Relaxed point defects in MgAl2C2 (P-3m1)

Each is one defect in a periodic cell, named by the atoms that it adds and removes. Nearby atoms may have rearranged, and its site needn't be the most stable one. Unless it was free, the lattice is the bulk crystal's, which may come from another functional.

One interstitial C atom (Al36C37Mg18, charge -1, atomic moments summing to 0.5 μB), relaxed in r2SCAN:
91
Lattice="10.1181 0 0 5.0591 8.7625 0 0 0 11.5696" pbc="T T T"
Mg 6.737 0.001 0.02
Mg 5.058 2.925 0.049
Mg 8.451 2.921 0.043
Mg 3.373 5.804 0.013
Mg 10.118 5.812 0.022
Mg 14.897 8.592 0.035
Mg 8.674 8.655 0.034
Mg 6.741 5.869 0.077
Al 1.682 0.905 1.517
C 3.404 1.947 1.64
C 6.744 1.941 1.587
C 10.08 1.944 1.647
C 5.051 4.845 1.596
C 8.443 4.848 1.596
C 11.805 4.854 1.579
C 10.12 7.778 1.589
C 13.482 7.773 1.593
C 6.749 7.686 1.737
Al 5.071 0.984 2.09
Al 8.422 0.982 2.089
Al 3.374 3.874 2.077
Al 6.752 3.891 2.06
Al 10.128 3.872 2.073
Al 5.067 6.78 2.106
Al 8.434 6.784 2.103
Al 11.805 6.8 2.052
Al 3.287 1.887 3.732
Al 10.208 1.881 3.731
Al 6.747 1.941 3.785
Al 5.055 4.847 3.794
Al 8.444 4.849 3.791
Al 11.806 4.858 3.799
Al 6.75 7.843 3.755
Al 10.123 7.783 3.785
Al 13.491 7.783 3.78
C 5.06 0.966 4.234
C 8.443 0.965 4.236
C 3.37 3.878 4.243
C 6.754 3.886 4.235
C 10.134 3.875 4.243
C 11.811 6.813 4.233
C 5.045 6.804 4.254
C 8.461 6.802 4.263
C 1.693 0.958 4.441
Mg 1.683 2.897 5.773
Mg 5.008 2.883 5.759
Mg 8.483 2.882 5.757
Mg 3.409 5.876 5.794
Mg 6.746 5.887 5.78
Mg 10.075 5.871 5.805
Mg 5.101 8.75 5.781
Mg 8.401 8.751 5.778
Mg 11.811 8.761 5.776
C 3.41 1.98 7.325
C 10.083 1.978 7.337
C 6.73 7.787 7.27
C 6.746 1.94 7.354
C 5.063 4.886 7.359
C 8.418 4.892 7.377
C 11.795 4.876 7.362
C 10.101 7.786 7.367
C 13.484 7.782 7.36
Al 1.693 0.97 7.757
Al 5.07 0.973 7.784
Al 8.428 0.971 7.793
Al 3.38 3.935 7.775
Al 6.746 3.897 7.792
Al 10.104 3.925 7.791
Al 5.098 6.841 7.835
Al 11.795 6.817 7.8
Al 8.372 6.855 7.848
Al 3.452 2.04 9.453
Al 6.749 1.954 9.545
Al 10.067 2.002 9.472
Al 5.07 4.882 9.542
Al 11.801 4.881 9.525
Al 10.12 7.786 9.509
Al 13.463 7.774 9.499
Al 8.413 4.889 9.55
C 1.732 1.19 9.702
Al 6.704 7.895 9.719
C 5.062 0.98 10.011
C 8.441 0.968 10.003
C 3.385 3.941 10.028
C 6.747 3.901 10.015
C 10.111 3.921 10.031
C 5.037 6.828 9.996
C 11.794 6.824 10.005
C 8.421 6.856 10.009
C 1.612 0.642 11.069
Mg 11.832 2.993 11.526

One interstitial C atom (Al36C37Mg18, charge -3, atomic moments summing to 0.6 μB), loosely relaxed in r2SCAN:
91
Lattice="10.1181 0 0 5.0591 8.7625 0 0 0 11.5696" pbc="T T T"
Mg 5.06 2.923 0.02
Mg 10.117 5.843 0.063
C 10.115 2.05 1.146
C 6.826 7.738 1.144
C 13.404 7.736 1.16
C 3.324 1.917 1.606
C 6.788 1.915 1.602
C 5.055 4.916 1.597
C 8.43 4.866 1.574
C 11.797 4.867 1.579
C 10.114 7.781 1.58
Al 1.514 0.878 1.869
Al 8.607 0.874 1.863
Al 5.059 7.01 1.854
Al 10.12 3.816 2.022
Al 8.362 6.86 2.022
Al 11.872 6.856 2.026
Al 5.06 0.977 2.058
Al 3.375 3.894 2.058
Al 6.743 3.893 2.059
C 5.059 8.755 2.89
Al 8.434 4.872 3.72
Al 11.802 4.871 3.721
Al 10.118 7.786 3.72
Al 3.306 1.909 3.752
Al 6.814 1.905 3.755
Al 5.058 4.95 3.76
Al 10.119 1.753 3.915
Al 6.569 7.883 3.921
Al 13.666 7.879 3.915
C 5.063 0.983 4.199
C 10.123 3.849 4.183
C 3.381 3.898 4.199
C 6.748 3.898 4.205
C 8.389 6.849 4.176
C 11.855 6.846 4.173
C 1.773 1.028 4.611
C 8.353 1.026 4.627
C 5.062 6.712 4.648
Mg 5.061 2.921 5.716
Mg 3.395 0.027 5.787
Mg 6.728 0.023 5.787
Mg 1.719 2.93 5.788
Mg 8.402 2.932 5.789
Mg 3.386 5.808 5.794
Mg 6.737 5.805 5.793
Mg 10.117 5.84 5.759
Mg 10.113 -0.001 5.985
C 8.415 4.858 7.316
C 11.815 4.857 7.316
C 10.115 7.802 7.312
C 10.114 1.947 7.398
C 3.392 1.956 7.417
C 6.717 1.958 7.42
C 5.056 4.834 7.424
C 6.745 7.785 7.398
C 13.483 7.783 7.402
Al 1.707 0.986 7.826
Al 5.059 0.991 7.826
Al 8.411 0.987 7.825
Al 3.389 3.885 7.83
Al 6.731 3.885 7.831
Al 10.119 3.893 7.796
Al 5.06 6.791 7.822
Al 8.431 6.819 7.795
Al 11.807 6.818 7.796
Al 10.118 1.972 9.525
Al 8.447 4.877 9.518
Al 11.788 4.877 9.518
Al 6.766 7.776 9.526
Al 10.118 7.771 9.521
Al 13.471 7.777 9.524
Al 3.37 1.945 9.552
Al 6.747 1.945 9.554
Al 5.058 4.87 9.552
C 1.694 0.981 9.948
C 10.121 3.927 9.926
C 5.063 6.815 9.95
C 8.46 6.804 9.927
C 11.785 6.806 9.93
C 5.063 0.961 10.036
C 8.433 0.979 9.951
C 3.363 3.906 10.032
C 6.763 3.905 10.033
Mg 0.005 0.005 11.364
Mg 8.442 2.954 11.559
Mg 11.791 2.952 11.559
Mg 6.778 5.83 11.557
Mg 13.455 5.833 11.558
Mg 8.451 8.741 11.56
Mg 11.782 8.737 11.561

One interstitial Mg atom (Al36C36Mg19, charge +2), loosely relaxed in r2SCAN:
91
Lattice="10.1181 0 0 5.0591 8.7625 0 0 0 11.5696" pbc="T T T"
Mg 5.071 2.929 0.005
Mg 8.418 2.928 0.003
Mg 6.745 5.818 -0.001
Mg 1.671 0.907 0.198
C 3.313 1.911 1.547
C 6.741 1.943 1.576
C 10.171 1.906 1.562
C 5.055 4.862 1.575
C 8.428 4.862 1.571
C 11.801 4.873 1.58
C 10.127 7.778 1.586
C 13.473 7.777 1.587
C 6.739 7.852 1.595
Al 6.746 3.893 2.027
Al 11.804 6.812 2.041
Al 5.043 0.987 2.063
Al 8.446 0.985 2.064
Al 3.377 3.872 2.061
Al 10.115 3.874 2.058
Al 5.071 6.817 2.057
Al 8.42 6.818 2.055
Al 1.693 1 2.38
Al 6.743 1.956 3.757
Al 5.069 4.86 3.757
Al 8.42 4.862 3.756
Al 11.803 4.871 3.76
Al 6.744 7.743 3.846
Al 10.122 7.782 3.761
Al 13.485 7.783 3.761
Al 3.415 1.969 3.894
Al 10.074 1.969 3.883
C 5.073 0.97 4.223
C 8.422 0.971 4.225
C 3.379 3.909 4.222
C 6.749 3.895 4.239
C 10.117 3.909 4.223
C 5.054 6.809 4.227
C 8.442 6.81 4.227
C 11.807 6.815 4.215
C 1.691 0.981 4.347
Mg 6.745 0.021 5.751
Mg 5.114 2.948 5.829
Mg 8.377 2.946 5.826
Mg 11.8 2.952 5.828
Mg 3.4 5.824 5.751
Mg 6.744 5.793 5.814
Mg 10.09 5.824 5.751
Mg 8.45 8.729 5.82
Mg 15.157 8.734 5.818
C 3.383 1.947 7.326
C 10.101 1.945 7.327
C 11.799 4.846 7.318
C 6.74 7.765 7.329
C 10.108 7.779 7.317
C 13.491 7.781 7.316
C 6.741 1.946 7.353
C 5.061 4.855 7.355
C 8.422 4.856 7.355
Al 11.804 6.801 7.696
Al 1.688 0.971 7.773
Al 5.06 0.978 7.793
Al 8.43 0.979 7.792
Al 3.384 3.885 7.796
Al 6.746 3.893 7.845
Al 10.104 3.883 7.796
Al 5.067 6.8 7.794
Al 8.421 6.8 7.796
Al 11.803 4.908 9.435
Al 10.166 7.751 9.427
Al 13.438 7.752 9.422
Al 3.385 1.945 9.531
Al 6.746 1.934 9.536
Al 10.108 1.944 9.531
Al 5.05 4.867 9.538
Al 8.439 4.865 9.538
Al 6.744 7.775 9.524
C 1.693 0.976 9.801
C 5.073 0.944 9.994
C 8.427 0.943 9.994
C 3.359 3.908 9.998
C 6.748 3.894 10.005
C 10.139 3.906 9.996
C 5.037 6.823 9.996
C 8.458 6.821 9.995
C 11.806 6.807 9.972
Mg 11.812 3.404 11.525
Mg 8.912 8.503 11.506
Mg 14.685 8.488 11.51
Mg 6.741 0.012 11.564
Mg 3.372 5.819 11.558
Mg 10.118 5.822 11.56

One interstitial Al atom (Al37C36Mg18, charge +3), loosely relaxed in r2SCAN:
91
Lattice="10.1181 0 0 5.0591 8.7625 0 0 0 11.5696" pbc="T T T"
Al 1.676 0.948 0.278
C 3.265 1.881 1.44
C 10.221 1.874 1.452
C 6.738 7.911 1.481
C 6.74 1.941 1.574
C 5.056 4.858 1.571
C 8.425 4.858 1.562
C 11.8 4.872 1.574
C 10.124 7.777 1.576
C 13.477 7.778 1.577
Al 5.025 0.984 2.042
Al 8.463 0.982 2.043
Al 3.367 3.856 2.04
Al 6.744 3.889 2.027
Al 10.125 3.859 2.036
Al 5.077 6.829 2.037
Al 8.414 6.829 2.035
Al 11.805 6.813 2.033
Al 1.696 1 2.437
Al 6.744 1.953 3.736
Al 5.069 4.859 3.737
Al 8.419 4.86 3.738
Al 11.803 4.87 3.748
Al 10.121 7.782 3.747
Al 13.485 7.782 3.746
Al 6.745 7.743 3.911
Al 3.418 1.97 3.97
Al 10.073 1.97 3.958
C 5.068 0.972 4.204
C 8.428 0.973 4.205
C 3.379 3.902 4.203
C 6.748 3.893 4.234
C 10.116 3.903 4.203
C 5.061 6.812 4.205
C 8.436 6.811 4.205
C 11.807 6.816 4.209
C 1.691 0.98 4.378
Mg 6.745 0.018 5.747
Mg 3.397 5.826 5.749
Mg 10.094 5.826 5.749
Mg 5.152 2.971 5.835
Mg 8.341 2.968 5.832
Mg 6.744 5.755 5.822
Mg 11.8 2.97 5.866
Mg 8.465 8.718 5.857
Mg 15.139 8.722 5.855
C 6.74 1.95 7.344
C 11.799 4.848 7.309
C 5.064 4.855 7.347
C 8.419 4.855 7.348
C 10.105 7.782 7.306
C 13.494 7.784 7.305
C 3.367 1.94 7.364
C 10.115 1.939 7.366
C 6.74 7.78 7.368
Al 11.804 6.808 7.686
Al 1.686 0.969 7.805
Al 5.062 0.98 7.799
Al 8.427 0.982 7.8
Al 3.386 3.889 7.804
Al 10.102 3.887 7.805
Al 5.067 6.798 7.805
Al 8.422 6.798 7.805
Al 6.746 3.893 7.858
Al 11.802 4.92 9.424
Al 10.17 7.751 9.42
Al 13.436 7.752 9.418
Al 6.745 1.927 9.534
Al 5.045 4.868 9.536
Al 8.444 4.867 9.536
Al 6.745 7.754 9.55
Al 3.398 1.954 9.55
Al 10.093 1.954 9.552
C 5.074 0.942 9.988
C 8.425 0.942 9.988
C 1.692 0.97 9.955
C 3.357 3.913 9.99
C 6.748 3.892 10.004
C 10.14 3.913 9.991
C 5.034 6.819 9.991
C 8.464 6.817 9.992
C 11.807 6.811 9.963
Mg 11.81 3.436 11.492
Mg 8.9 8.497 11.486
Mg 14.702 8.488 11.491
Mg 6.742 0.007 11.558
Mg 5.094 2.939 11.556
Mg 8.393 2.942 11.556
Mg 3.373 5.828 11.554
Mg 6.747 5.782 11.554
Mg 10.116 5.83 11.554

C in place of one Mg atom (Al36C37Mg17, charge +2), loosely relaxed in r2SCAN:
90
Lattice="10.1181 0 0 5.0591 8.7625 0 0 0 11.5696" pbc="T T T"
Mg 11.876 3.06 0
Mg 8.59 8.75 0
C 1.023 0.583 0.398
C 10.335 1.656 1.229
C 6.609 8.117 1.233
C 11.807 4.818 1.542
C 8.438 4.865 1.52
C 10.079 7.808 1.54
C 6.855 1.942 1.557
C 3.514 2.025 1.622
C 5.113 4.957 1.557
C 13.383 7.722 1.6
Al 8.549 0.873 1.919
Al 5.032 6.959 1.919
Al 5.153 0.99 2.038
Al 10.134 3.835 1.958
Al 6.759 3.899 2.01
Al 3.438 3.961 2.037
Al 11.734 6.771 2.002
Al 8.39 6.852 1.957
Al 1.904 1.098 2.217
Al 6.847 1.94 3.724
Al 11.798 4.848 3.71
Al 8.443 4.87 3.697
Al 5.108 4.953 3.722
Al 13.411 7.739 3.7
Al 10.101 7.784 3.708
Al 3.538 2.039 3.809
Al 10.151 1.873 3.928
Al 6.7 7.852 3.926
C 10.123 3.824 4.102
C 8.375 6.852 4.1
C 8.488 0.929 4.196
C 1.805 1.042 4.234
C 5.148 0.969 4.229
C 6.772 3.906 4.202
C 3.418 3.969 4.231
C 11.737 6.773 4.216
C 5.051 6.883 4.195
Mg 8.386 2.949 5.82
Mg 5.2 2.999 5.769
Mg 11.855 3.022 5.76
Mg 6.753 5.783 5.819
Mg 13.46 5.793 5.786
Mg 14.904 8.601 5.82
Mg 8.551 8.75 5.76
Mg 11.75 8.75 5.785
Mg 10.168 5.864 5.851
C 6.673 1.936 7.325
C 5.019 4.801 7.325
C 8.408 4.848 7.328
C 11.776 4.842 7.338
C 10.088 7.766 7.338
C 13.464 7.766 7.31
C 3.261 1.876 7.436
C 10.063 1.905 7.389
C 6.687 7.75 7.388
Al 1.588 0.909 7.503
Al 5.001 0.955 7.819
Al 3.332 3.846 7.819
Al 6.723 3.876 7.827
Al 10.101 3.852 7.843
Al 8.392 6.814 7.843
Al 11.822 6.82 7.836
Al 8.356 0.95 7.85
Al 5.007 6.754 7.852
Al 6.66 1.93 9.507
Al 5.004 4.794 9.507
Al 8.409 4.848 9.524
Al 11.772 4.867 9.525
Al 10.105 7.755 9.527
Al 3.27 1.883 9.564
Al 10.063 1.873 9.649
Al 6.659 7.769 9.649
Al 13.539 7.811 9.636
C 8.323 0.993 9.947
C 5.026 6.704 9.948
C 4.979 0.947 10
C 3.311 3.834 9.999
C 6.71 3.87 9.984
C 10.096 3.876 9.989
C 8.408 6.798 9.99
C 11.804 6.813 9.993
C 1.523 0.87 10.587
Mg 8.314 2.887 11.464
Mg 6.661 5.746 11.462
Mg 10.064 5.807 11.528
Mg 5.021 2.893 11.55
Mg 13.496 5.887 11.55
Mg 11.851 8.739 11.552

C in place of one Mg atom (Al36C37Mg17, charge -2, atomic moments summing to 1 μB), loosely relaxed in r2SCAN:
90
Lattice="10.1181 0 0 5.0591 8.7625 0 0 0 11.5696" pbc="T T T"
Mg 6.79 -0.001 0.021
Mg 8.424 2.871 0.045
Mg 10.088 5.812 0.033
Mg 3.394 5.877 0.024
Mg 6.695 5.86 0.044
Mg 5.003 2.886 0.058
Mg 11.777 3.187 0.061
Mg 8.665 8.582 0.057
Al 1.613 0.918 1.391
C 6.753 1.92 1.576
C 5.043 4.878 1.577
C 8.422 4.852 1.595
C 11.781 4.857 1.605
C 13.418 7.739 1.63
C 10.1 7.764 1.606
C 3.389 1.953 1.687
C 10.096 2.002 1.655
C 6.786 7.724 1.661
Al 8.497 0.921 1.977
Al 6.736 3.886 2.046
Al 5.05 6.887 1.982
Al 5.057 0.975 2.09
Al 3.376 3.885 2.092
Al 10.089 3.893 2.108
Al 8.42 6.777 2.108
Al 11.775 6.795 2.069
Al 3.276 1.887 3.728
Al 6.776 1.915 3.744
Al 10.202 1.875 3.719
Al 5.054 4.901 3.746
Al 6.731 7.885 3.72
Al 8.416 4.852 3.812
Al 11.79 4.855 3.799
Al 10.104 7.777 3.798
Al 13.467 7.771 3.753
C 5.063 0.96 4.237
C 8.453 0.956 4.226
C 3.367 3.902 4.24
C 6.733 3.881 4.207
C 5.055 6.836 4.228
C 10.114 3.883 4.264
C 8.425 6.81 4.265
C 11.783 6.799 4.265
C 1.683 0.965 4.481
Mg 5.036 2.901 5.721
Mg 8.48 2.849 5.761
Mg 11.777 2.878 5.771
Mg 3.364 5.82 5.784
Mg 10.12 5.843 5.812
Mg 6.716 5.912 5.758
Mg 15.129 8.73 5.753
Mg 8.381 8.757 5.777
Mg 11.785 8.754 5.78
C 6.682 1.93 7.318
C 10.036 1.949 7.34
C 5.017 4.814 7.32
C 6.707 7.715 7.343
C 13.479 7.778 7.321
C 3.329 1.915 7.353
C 8.412 4.856 7.38
C 11.781 4.859 7.381
C 10.106 7.764 7.38
Al 1.621 0.936 7.713
Al 5.01 0.966 7.802
Al 8.361 0.952 7.812
Al 3.345 3.848 7.805
Al 6.723 3.878 7.767
Al 10.096 3.883 7.813
Al 5.009 6.76 7.812
Al 8.411 6.804 7.818
Al 11.834 6.826 7.834
Al 6.681 1.949 9.529
Al 9.979 1.935 9.522
Al 5.031 4.807 9.528
Al 11.793 4.875 9.52
Al 6.667 7.688 9.528
Al 10.126 7.768 9.517
Al 3.324 1.911 9.582
Al 8.395 4.846 9.551
Al 13.556 7.822 9.644
C 1.525 0.896 9.666
C 5.023 0.949 10.004
C 8.329 0.999 9.952
C 3.335 3.866 10.004
C 6.719 3.877 10.001
C 10.109 3.885 10.024
C 5.035 6.712 9.953
C 8.421 6.815 10.019
C 11.817 6.818 10.015
C 1.948 1.091 10.988

C in place of one Mg atom (Al36C37Mg17, charge -4), loosely relaxed in r2SCAN:
90
Lattice="10.1181 0 0 5.0591 8.7625 0 0 0 11.5696" pbc="T T T"
Mg 5.115 2.885 0.004
Mg 10.15 5.828 0.015
Mg 6.732 5.875 0.011
Mg 8.394 8.75 0.015
Mg 6.573 0.012 0.077
Mg 1.739 2.916 0.072
Mg 8.339 3.063 0.075
Mg 3.387 5.777 0.072
Al 8.673 0.832 1.321
C 3.38 1.926 1.574
C 6.741 1.943 1.628
C 8.45 4.85 1.594
C 5.073 4.864 1.577
C 11.822 4.853 1.59
C 6.826 7.734 1.626
C 10.133 7.772 1.585
C 10.197 2.007 1.711
C 13.475 7.683 1.712
Al 1.663 0.926 1.992
Al 5.085 6.861 1.987
Al 5.072 0.979 2.085
Al 3.399 3.877 2.065
Al 6.747 3.877 2.086
Al 10.146 3.891 2.095
Al 8.476 6.787 2.061
Al 11.82 6.794 2.095
Al 6.884 1.861 3.675
Al 10.067 1.889 3.719
Al 5.088 4.893 3.749
Al 6.779 7.765 3.742
Al 13.514 7.864 3.718
Al 3.368 1.909 3.754
Al 8.453 4.862 3.82
Al 11.815 4.861 3.801
Al 10.131 7.769 3.822
C 1.713 0.939 4.222
C 5.088 0.96 4.207
C 3.401 3.882 4.202
C 6.772 3.882 4.21
C 10.138 3.9 4.249
C 5.103 6.817 4.222
C 11.814 6.804 4.244
C 8.459 6.803 4.274
C 8.462 0.962 4.406
Mg 11.745 2.836 5.746
Mg 5.154 2.876 5.696
Mg 13.539 5.931 5.744
Mg 5.073 8.751 5.733
Mg 3.303 0 5.816
Mg 8.487 2.846 5.762
Mg 6.713 5.898 5.817
Mg 11.896 8.744 5.76
Mg 10.173 5.803 5.914
C 10.172 1.936 7.091
C 13.519 7.737 7.084
C 6.712 1.962 7.229
C 3.375 1.926 7.338
C 5.071 4.864 7.329
C 8.468 4.849 7.406
C 11.802 4.86 7.427
C 6.747 7.783 7.39
C 10.153 7.758 7.412
Al 8.523 0.915 7.667
Al 5.073 0.963 7.745
Al 3.388 3.885 7.749
Al 6.764 3.889 7.747
Al 1.627 1.013 7.847
Al 4.997 6.851 7.849
Al 10.146 3.744 7.877
Al 8.433 6.817 7.87
Al 11.946 6.863 7.873
Al 6.746 1.945 9.403
C 8.384 1.005 9.485
Al 3.403 1.945 9.508
Al 5.075 4.841 9.507
Al 8.452 4.836 9.531
Al 11.831 4.848 9.542
Al 10.158 7.789 9.533
Al 6.709 7.811 9.603
C 1.757 0.992 9.97
C 5.095 0.98 10.002
Al 10.077 1.771 9.961
C 10.135 3.836 10.049
C 3.407 3.88 10.017
C 6.764 3.868 9.997
C 5.089 6.748 9.959
C 8.459 6.808 10.027
Al 13.622 7.907 9.976
C 11.868 6.833 10.055
C 8.546 0.905 10.997

C in place of one Mg atom (Al36C37Mg17, charge +1, atomic moments summing to 0.5 μB), loosely relaxed in r2SCAN:
90
Lattice="10.1181 0 0 5.0591 8.7625 0 0 0 11.5696" pbc="T T T"
Mg 3.506 0.014 0.015
Mg 1.769 3.024 0.016
C 1.024 0.583 0.413
C 10.297 1.704 1.29
C 6.634 8.063 1.294
C 11.811 4.824 1.546
C 8.445 4.871 1.522
C 10.089 7.808 1.543
C 6.837 1.943 1.553
C 3.509 2.023 1.617
C 5.106 4.943 1.551
C 13.384 7.72 1.593
Al 8.539 0.878 1.889
Al 5.034 6.95 1.889
Al 5.147 0.99 2.04
Al 10.148 3.815 1.957
Al 6.762 3.9 2.003
Al 3.436 3.957 2.038
Al 11.74 6.773 2.007
Al 8.381 6.876 1.955
Al 1.894 1.093 2.183
Al 6.846 1.939 3.714
Al 11.795 4.848 3.716
Al 8.451 4.876 3.689
Al 5.106 4.954 3.714
Al 13.424 7.745 3.695
Al 10.1 7.783 3.716
Al 3.525 2.031 3.805
Al 10.155 1.869 3.865
Al 6.699 7.857 3.864
C 10.123 3.825 4.11
C 8.375 6.851 4.11
C 8.487 0.933 4.196
C 1.803 1.041 4.225
C 5.144 0.971 4.228
C 6.775 3.908 4.192
C 3.418 3.965 4.229
C 11.744 6.777 4.219
C 5.054 6.88 4.196
Mg 8.411 2.941 5.796
Mg 5.2 2.999 5.756
Mg 11.834 2.986 5.765
Mg 3.345 5.793 5.785
Mg 6.757 5.809 5.796
Mg 14.931 8.616 5.807
Mg 8.509 8.746 5.764
Mg 11.752 8.756 5.783
Mg 10.156 5.858 5.852
C 6.669 1.936 7.322
C 5.017 4.798 7.323
C 8.411 4.849 7.333
C 11.772 4.84 7.346
C 10.083 7.765 7.346
C 13.467 7.768 7.314
C 10.059 1.906 7.358
C 6.687 7.747 7.359
C 3.253 1.872 7.456
Al 1.58 0.906 7.55
Al 4.995 0.957 7.828
Al 8.36 0.955 7.844
Al 3.33 3.841 7.828
Al 10.099 3.842 7.848
Al 6.726 3.878 7.819
Al 5.013 6.754 7.845
Al 8.382 6.816 7.849
Al 11.819 6.819 7.838
Al 6.666 1.93 9.506
Al 5.009 4.801 9.507
Al 8.408 4.847 9.527
Al 11.772 4.859 9.533
Al 10.098 7.758 9.534
Al 3.263 1.879 9.602
Al 13.538 7.811 9.634
Al 10.079 1.848 9.666
Al 6.647 7.795 9.665
C 8.329 0.992 9.942
C 5.029 6.71 9.943
C 4.996 0.95 10.003
C 3.323 3.848 10.003
C 6.712 3.871 9.983
C 10.094 3.865 9.993
C 8.399 6.802 9.994
C 11.799 6.809 9.994
C 1.578 0.903 10.569
Mg 8.333 2.882 11.471
Mg 6.669 5.764 11.469
Mg 10.063 5.806 11.549
Mg 13.485 5.875 11.547
Mg 11.833 8.731 11.547
Mg 5.032 2.899 11.558

C in place of one Mg atom (Al36C37Mg17, charge -1, atomic moments summing to 0.5 μB), loosely relaxed in r2SCAN:
90
Lattice="10.1181 0 0 5.0591 8.7625 0 0 0 11.5696" pbc="T T T"
Mg 10.091 5.801 0.033
Mg 13.496 5.874 0.028
Mg 11.859 8.757 0.025
Mg 5.024 2.904 0.056
Mg 8.411 2.882 0.06
Mg 11.736 3.136 0.062
Mg 6.699 5.845 0.061
Mg 8.697 8.555 0.071
Al 1.592 0.883 1.452
C 3.363 1.935 1.613
C 6.747 1.919 1.573
C 10.094 1.999 1.65
C 8.416 4.845 1.599
C 5.035 4.864 1.575
C 11.77 4.853 1.595
C 13.414 7.736 1.626
C 10.094 7.755 1.611
C 6.773 7.697 1.683
Al 8.492 0.919 1.974
Al 5.036 6.871 1.981
Al 5.054 0.97 2.073
Al 3.358 3.881 2.068
Al 6.733 3.883 2.054
Al 10.085 3.892 2.111
Al 8.417 6.765 2.117
Al 11.77 6.789 2.068
Al 3.257 1.875 3.716
Al 6.77 1.913 3.735
Al 10.187 1.877 3.724
Al 5.041 4.89 3.74
Al 13.462 7.769 3.744
Al 6.717 7.857 3.736
Al 8.413 4.847 3.82
Al 11.787 4.855 3.797
Al 10.097 7.777 3.789
C 5.042 0.967 4.211
C 8.444 0.952 4.226
C 3.358 3.877 4.216
C 6.726 3.877 4.211
C 5.04 6.821 4.245
C 10.111 3.878 4.267
C 8.42 6.807 4.278
C 11.778 6.801 4.262
C 1.672 0.956 4.477
Mg 5.049 2.905 5.697
Mg 15.112 8.725 5.747
Mg 8.464 2.849 5.761
Mg 11.77 2.899 5.752
Mg 6.709 5.879 5.768
Mg 10.12 5.866 5.803
Mg 13.499 5.859 5.777
Mg 8.377 8.742 5.766
Mg 11.806 8.741 5.763
C 6.689 1.935 7.307
C 5.026 4.837 7.322
C 13.492 7.783 7.316
C 3.336 1.928 7.39
C 10.04 1.964 7.362
C 8.404 4.869 7.38
C 11.785 4.87 7.374
C 6.72 7.753 7.391
C 10.119 7.762 7.372
Al 1.621 0.957 7.703
Al 5.04 0.949 7.772
Al 8.363 0.949 7.807
Al 3.349 3.888 7.779
Al 6.721 3.881 7.772
Al 10.097 3.913 7.791
Al 5.027 6.784 7.832
Al 8.422 6.813 7.826
Al 11.849 6.83 7.832
Al 3.425 1.96 9.5
Al 6.688 1.95 9.53
Al 9.944 2.001 9.497
Al 5.037 4.825 9.535
Al 11.799 4.878 9.525
Al 10.146 7.768 9.517
Al 8.394 4.853 9.552
Al 6.713 7.703 9.565
Al 13.565 7.828 9.648
C 1.566 1.03 9.726
C 8.343 1.007 9.945
C 5.03 0.946 10.014
C 3.34 3.866 10.02
C 6.719 3.88 10.004
C 10.109 3.911 10.034
C 5.062 6.741 9.956
C 8.446 6.817 10.021
C 11.835 6.822 10.014
C 1.839 0.835 11.026

C in place of one Mg atom (Al36C37Mg17, charge -3, atomic moments summing to 0.5 μB), loosely relaxed in r2SCAN:
90
Lattice="10.1181 0 0 5.0591 8.7625 0 0 0 11.5696" pbc="T T T"
Mg 1.704 2.874 0.04
Mg 5.134 2.887 0.035
Mg 8.495 3.046 0.013
Mg 10.156 5.792 0.016
Mg 6.745 5.866 0.027
Mg 8.377 8.759 0.009
Mg 3.421 5.805 0.066
Mg 11.506 8.597 0.065
Al 8.528 0.868 1.357
C 3.361 1.909 1.575
C 10.145 1.988 1.648
C 8.459 4.84 1.593
C 11.818 4.837 1.59
C 5.081 4.853 1.577
C 6.822 7.724 1.632
C 10.131 7.752 1.605
C 6.721 1.927 1.669
C 13.473 7.688 1.703
Al 1.63 0.912 1.975
Al 3.394 3.868 2.049
Al 5.084 6.858 1.995
Al 5.059 0.969 2.091
Al 6.767 3.86 2.073
Al 10.147 3.878 2.096
Al 8.471 6.775 2.065
Al 11.83 6.767 2.107
Al 3.346 1.906 3.745
Al 6.86 1.863 3.709
Al 10.042 1.87 3.706
Al 5.084 4.877 3.747
Al 13.518 7.86 3.723
Al 8.452 4.848 3.821
Al 11.821 4.84 3.808
Al 6.779 7.756 3.755
Al 10.144 7.767 3.792
C 1.684 0.941 4.227
C 5.07 0.95 4.226
C 3.401 3.871 4.201
C 6.77 3.875 4.234
C 5.095 6.807 4.235
C 10.137 3.87 4.257
C 8.473 6.796 4.27
C 11.819 6.795 4.25
C 8.457 0.957 4.449
Mg 5.11 2.874 5.717
Mg 1.637 2.837 5.75
Mg 8.465 2.852 5.78
Mg 6.71 5.849 5.826
Mg 10.159 5.885 5.84
Mg 13.521 5.924 5.758
Mg 5.087 8.716 5.751
Mg 8.462 8.749 5.775
Mg 11.903 8.746 5.777
C 13.512 7.752 7.17
C 3.436 1.939 7.307
C 6.779 1.925 7.33
C 10.214 1.973 7.301
C 5.093 4.853 7.352
C 8.445 4.869 7.388
C 11.834 4.891 7.379
C 6.726 7.781 7.359
C 10.13 7.763 7.392
Al 8.515 0.91 7.731
Al 1.761 0.959 7.797
Al 5.114 0.966 7.794
Al 3.403 3.892 7.754
Al 6.772 3.858 7.808
Al 10.153 3.914 7.788
Al 8.395 6.831 7.846
Al 5.006 6.834 7.862
Al 11.905 6.86 7.86
Al 3.441 1.961 9.515
Al 10.288 2.006 9.474
Al 5.084 4.845 9.528
Al 8.448 4.869 9.53
Al 11.854 4.874 9.537
Al 10.105 7.769 9.51
C 8.638 1.088 9.633
Al 6.811 1.905 9.551
Al 6.666 7.84 9.633
C 1.8 1.018 9.941
Al 13.539 7.898 9.889
C 5.101 0.959 9.986
C 3.413 3.889 10.006
C 6.785 3.867 10.014
C 10.161 3.931 10.03
C 5.047 6.766 9.985
C 8.413 6.825 10.015
C 11.822 6.832 10.016
C 8.157 0.863 10.991
